Relaxed structures: CdGa4O7

In CdGa4O7, every O atom was replaced by S or Se. Each began in the structure of CdGa4O7, and the atoms and the lattice relaxed within its symmetry.

CdGa4O7 (C2/c), relaxed in r2SCAN (VASP):
{"group": "C2/c", "cell": {"a": 12.969, "b": 9.127, "c": 5.61, "beta": 104.59}, "sites": [["Cd", "4e", 0, 0.2154, 0.25], ["Ga", "8f", 0.1225, 0.4362, 0.7365], ["Ga", "8f", 0.1547, 0.0839, 0.8206], ["O", "4e", 0, 0.465, 0.25], ["O", "8f", 0.1112, 0.2472, 0.6333], ["O", "8f", 0.1123, 0.0724, 0.1089], ["O", "8f", 0.1961, 0.4402, 0.0713]]}

CdGa4O7 (C2/c), relaxed in PBEsol (VASP):
{"group": "C2/c", "cell": {"a": 12.944, "b": 9.116, "c": 5.594, "beta": 104.72}, "sites": [["Cd", "4e", 0, 0.2147, 0.25], ["Ga", "8f", 0.1221, 0.436, 0.7332], ["Ga", "8f", 0.1545, 0.0841, 0.8208], ["O", "4e", 0, 0.464, 0.25], ["O", "8f", 0.1108, 0.2467, 0.6313], ["O", "8f", 0.1122, 0.0729, 0.1097], ["O", "8f", 0.1958, 0.4395, 0.0695]]}

CdGa4S7 (C2/c), unstable to distortion according to a learned potential, relaxed in PBEsol (VASP):
{"group": "C2/c", "cell": {"a": 15.678, "b": 10.685, "c": 6.589, "beta": 102.11}, "sites": [["Cd", "4e", 0, 0.2185, 0.75], ["Ga", "8f", 0.1256, 0.4346, 0.2631], ["Ga", "8f", 0.1577, 0.0843, 0.3229], ["S", "4e", 0, 0.4585, 0.75], ["S", "8f", 0.116, 0.2471, 0.1076], ["S", "8f", 0.1219, 0.0937, 0.6386], ["S", "8f", 0.1902, 0.4079, 0.6069]]}

CdGa4Se7 (C2/c), unstable to distortion according to a learned potential, relaxed in PBEsol (VASP):
{"group": "C2/c", "cell": {"a": 16.539, "b": 11.154, "c": 6.909, "beta": 101.49}, "sites": [["Cd", "4e", 0, 0.2081, 0.75], ["Ga", "8f", 0.1247, 0.4363, 0.2671], ["Ga", "8f", 0.158, 0.0851, 0.334], ["Se", "4e", 0, 0.4502, 0.75], ["Se", "8f", 0.113, 0.2454, 0.1091], ["Se", "8f", 0.1336, 0.1049, 0.667], ["Se", "8f", 0.1892, 0.4019, 0.6107]]}
